Relaxed structures: InAs/In0.75Al0.25As0.9375Sb0.0625 on InAs(001)

Each layer is strained to the substrate's lattice, and an alloy is one quasirandom cell.

A superlattice of the two layers (Al5As47In43Sb), relaxed in r2SCAN:
96
Lattice="8.6069 0 0 0 8.6069 0 0 0 36.0051" pbc="T T T"
In 0.006 4.321 0.807
In 4.298 4.306 0.803
In 0.006 8.58 0.767
In 4.299 8.595 0.801
As 2.153 4.308 2.328
As 6.455 4.309 2.316
As 2.143 8.595 2.313
As 6.464 8.592 2.302
In 2.148 2.144 3.831
In 6.459 2.144 3.821
In 2.152 6.456 3.847
In 6.455 6.455 3.841
As 4.306 2.147 5.346
As 8.604 2.148 5.351
As 4.305 6.455 5.362
As 8.605 6.454 5.36
In 4.304 0.002 6.877
In 8.606 0 6.875
In 4.304 4.298 6.874
In 8.606 4.299 6.873
As 2.15 0.001 8.393
As 6.456 0.001 8.395
As 2.149 4.301 8.394
As 6.457 4.301 8.396
In 2.147 2.15 9.915
In 6.459 2.15 9.915
In 2.148 6.456 9.913
In 6.459 6.456 9.913
As 0 2.144 11.445
As 4.303 2.151 11.424
As 0 6.465 11.442
As 4.303 6.456 11.425
In 4.304 0.002 12.941
In 4.304 4.302 12.94
In 8.606 4.305 12.95
In 8.606 0 12.984
As 2.174 0.002 14.485
As 6.432 0.003 14.488
As 2.155 4.305 14.458
As 6.451 4.304 14.462
In 2.176 2.164 15.991
In 6.43 2.164 15.998
In 2.181 6.446 15.989
In 6.424 6.446 15.993
As 0.003 2.134 17.475
As 0.001 6.475 17.458
As 4.299 2.245 17.569
As 4.301 6.368 17.561
In 0.004 4.312 18.941
Al 4.298 4.313 18.945
In 0.004 8.6 19.008
In 4.298 8.605 19.004
As 6.352 4.315 20.329
As 2.254 4.323 20.35
As 2.154 8.589 20.535
As 6.452 8.599 20.517
In 2.178 2.215 21.93
In 6.426 2.218 21.921
In 2.172 6.39 22.001
In 6.437 6.39 21.957
As 8.601 2.276 23.403
As 4.306 2.258 23.478
As 8.585 6.347 23.498
As 4.327 6.352 23.536
In 4.328 0.024 24.9
In 8.579 0.051 24.851
Al 4.323 4.281 24.889
Al 8.586 4.266 24.85
As 2.135 4.278 26.125
As 6.471 4.183 26.222
As 2.139 0.024 26.335
As 6.464 0.123 26.431
In 2.084 6.394 27.698
In 6.518 6.4 27.702
In 2.167 2.218 27.786
Al 6.452 2.214 27.779
As 8.507 2.178 29.168
As 4.412 2.28 29.246
As 8.606 6.437 29.268
Sb 4.301 6.348 29.353
In 8.586 0.033 30.714
In 4.326 0.126 30.784
Al 4.328 4.175 30.837
In 8.588 4.274 30.757
As 2.134 0.037 32.241
As 2.237 4.247 32.18
As 6.373 4.269 32.229
As 6.475 0.02 32.289
In 2.176 6.431 33.695
In 6.433 6.432 33.748
In 2.146 2.161 33.789
In 6.462 2.161 33.807
As 0.015 6.432 35.226
As 4.298 2.145 35.304
As 0.006 2.164 35.311
As 4.29 6.451 35.273
